K2MgCoH6 (P-3m1)

This crystal was built from K2CuCoH6 (C2/m; itself a constructed crystal) by replacing Cu by Mg.

We optimised the atoms and lattice with plane-wave r2SCAN in our DFT code, keeping the symmetry. For comparison we relaxed it with the hybrid HSE06 (our DFT code), PBEsol (our DFT code) and the machine-learned potential MACE-MPA-0.

Computing times, on virtual CPUs of a shared AMD EPYC server
Method | k-points | One run
r2SCAN (our DFT code) | 6×6×7 | 32 s on 1 CPU
r2SCAN (VASP) | 6×6×7 | not given
PBEsol (our DFT code) | 6×6×7 | 18 s on 1 CPU
r2SCAN+rVV10 (VASP) | 6×6×7 | not given
HSE06 (our DFT code) | 6×6×7 | 43 s on 4 CPUs
MACE-MPA-0 | n/a | under 1 s on 1 CPU
PBEsol+DMFT (w2dynamics) | 8×8×8 | not given
One run is the wall time to compute the 10-atom cell from scratch, at fixed geometry with those k-points, plus any analysis of its bands, orbitals and charges, which differs between methods. DMFT's k-points and times are for primitive cells, which can have fewer atoms, and one run covers its bands and all the iterations of its loop.

The properties listed below are for a state with no moment on Co. HSE06 tends to make a metal's bands too wide and its moments too large, so a GGA is often nearer to measurement. The density of states is a broadened average over interpolated bands, and can be 20% or more from the value at the Fermi level itself.

The crystal is trigonal (P-3m1). Its primitive cell in POSCAR format:
K2MgCoH6
1.0
4.9957 -2.8846 0.074
4.9957 2.8846 0.074
-0.0713 0 4.8191
H K Co Mg
6 2 1 1
Direct
0.1318 0.1318 0.8083
0.8682 0.8682 0.1917
0.8682 0.2636 0.1917
0.1318 0.7364 0.8083
0.7364 0.1318 0.8083
0.2636 0.8682 0.1917
0.3333 0.3333 0.187
0.6667 0.6667 0.813
0 0 0
0 0 0.5

Property | r2SCAN | HSE06 | PBEsol | MACE-MPA-0
Formation energy (eV/atom) | −0.272 | −0.229 | −0.265 | −0.273
Volume per atom (Å³) | 13.89 | 14.26 | 13.71 | 13.40
Bulk modulus (GPa) | 23 | 21 | 22 | 28
Density of states at E_F (states/eV per atom) | 0.30 | 0.24 | 0.29 | n/a
Shear modulus (GPa) | 16 | 15 | 16 | 15
Debye temperature from elasticity (K) | 391 | 380 | 383 | 379
Highest phonon at Γ (cm⁻¹) | n/a | 1507 | 1524 | 1380

It has no band gap in r2SCAN. It has none in HSE06 either. Dynamical mean-field theory (PBEsol+DMFT in w2dynamics; U = 7.3 eV and J = 0.88 eV on Co d) describes the paramagnet at 600 K. Such results depend on U and J. The paramagnet is a Fermi liquid. It has a mass enhancement of 1.3 and no large unscreened d moment.

At 0 K, PBEsol finds no imaginary vibration at the zone centre.